Relaxed structures: Im-3m V(100) on Fm-3m Cu(111)

3 cells of V(100) on 5 of Cu(111), with [01-1] along [1-21]; the film is strained by +3.8% and −0.1% in the plane and −1.7% along its normal. The learned potential PET-MAD placed the film on the substrate, for up to three pairs of terminations. DFT then relaxed up to 6 Å on each side of the interface, with the rest of the substrate held and the rest of the film rigid, and the same atoms of each slab alone.

The interface (Cu30V24), relaxed in r2SCAN+rVV10:
54
Lattice="0 4.3716 0 -6.3098 -2.1858 0 0 0 35.84" pbc="T T F"
Cu -5.047 -1.462 6.774
Cu -3.785 0.724 6.774
Cu -1.261 0.724 6.774
Cu -2.523 2.909 6.774
Cu 0.001 2.909 6.774
Cu -3.786 -0.734 8.801
Cu -5.048 1.452 8.801
Cu -2.524 1.452 8.801
Cu 0 1.452 8.801
Cu -1.262 3.638 8.801
Cu -6.305 -2.184 10.834
Cu -5.043 0.002 10.834
Cu -2.519 0.002 10.834
Cu -3.781 2.188 10.834
Cu -1.257 2.188 10.834
Cu -2.523 2.947 12.842
Cu -5.066 -1.478 12.92
Cu -6.289 0.708 12.919
Cu -3.804 0.742 12.872
Cu -1.241 0.741 12.87
Cu -2.515 1.53 14.807
Cu -3.816 -0.704 14.875
Cu -1.216 3.671 14.877
Cu -6.28 -0.751 15.076
Cu -5.061 1.433 15.072
Cu -2.521 0.11 16.708
Cu -3.722 2.282 16.916
Cu -1.319 2.285 16.913
Cu -4.928 0.069 17.377
Cu -0.115 0.072 17.375
V -2.525 0.038 19.081
V -4.623 2.242 19.163
V -0.427 2.244 19.163
V -4.62 0.053 20.428
V -0.419 0.054 20.428
V -2.52 2.235 20.441
V -2.514 0.054 21.891
V -4.616 2.237 21.908
V -0.412 2.238 21.908
V -4.604 0.05 23.396
V -0.413 0.05 23.395
V -2.508 2.236 23.383
V -2.506 0.047 24.814
V -4.609 2.233 24.814
V -0.402 2.233 24.814
V -4.609 0.045 26.314
V -0.403 0.045 26.314
V -2.506 2.231 26.314
V -2.507 0.043 27.792
V -4.611 2.229 27.792
V -0.404 2.229 27.792
V -4.612 0.04 29.087
V -0.406 0.04 29.087
V -2.509 2.226 29.087

The strained slab of Im-3m V(100) alone (V24), relaxed in r2SCAN+rVV10:
24
Lattice="0 4.3716 0 -6.3098 -2.1858 0 0 0 23.04" pbc="T T F"
V -2.512 0.044 6.579
V -4.615 2.23 6.579
V -0.409 2.23 6.579
V -4.614 0.045 7.83
V -0.407 0.045 7.83
V -2.51 2.231 7.83
V -2.509 0.047 9.309
V -4.612 2.232 9.309
V -0.405 2.232 9.309
V -4.61 0.048 10.806
V -0.404 0.048 10.806
V -2.507 2.234 10.806
V -2.506 0.049 12.226
V -4.609 2.234 12.226
V -0.402 2.234 12.226
V -4.609 0.047 13.727
V -0.403 0.047 13.727
V -2.506 2.232 13.727
V -2.507 0.044 15.205
V -4.611 2.23 15.205
V -0.404 2.23 15.205
V -4.612 0.041 16.499
V -0.406 0.041 16.499
V -2.509 2.227 16.499
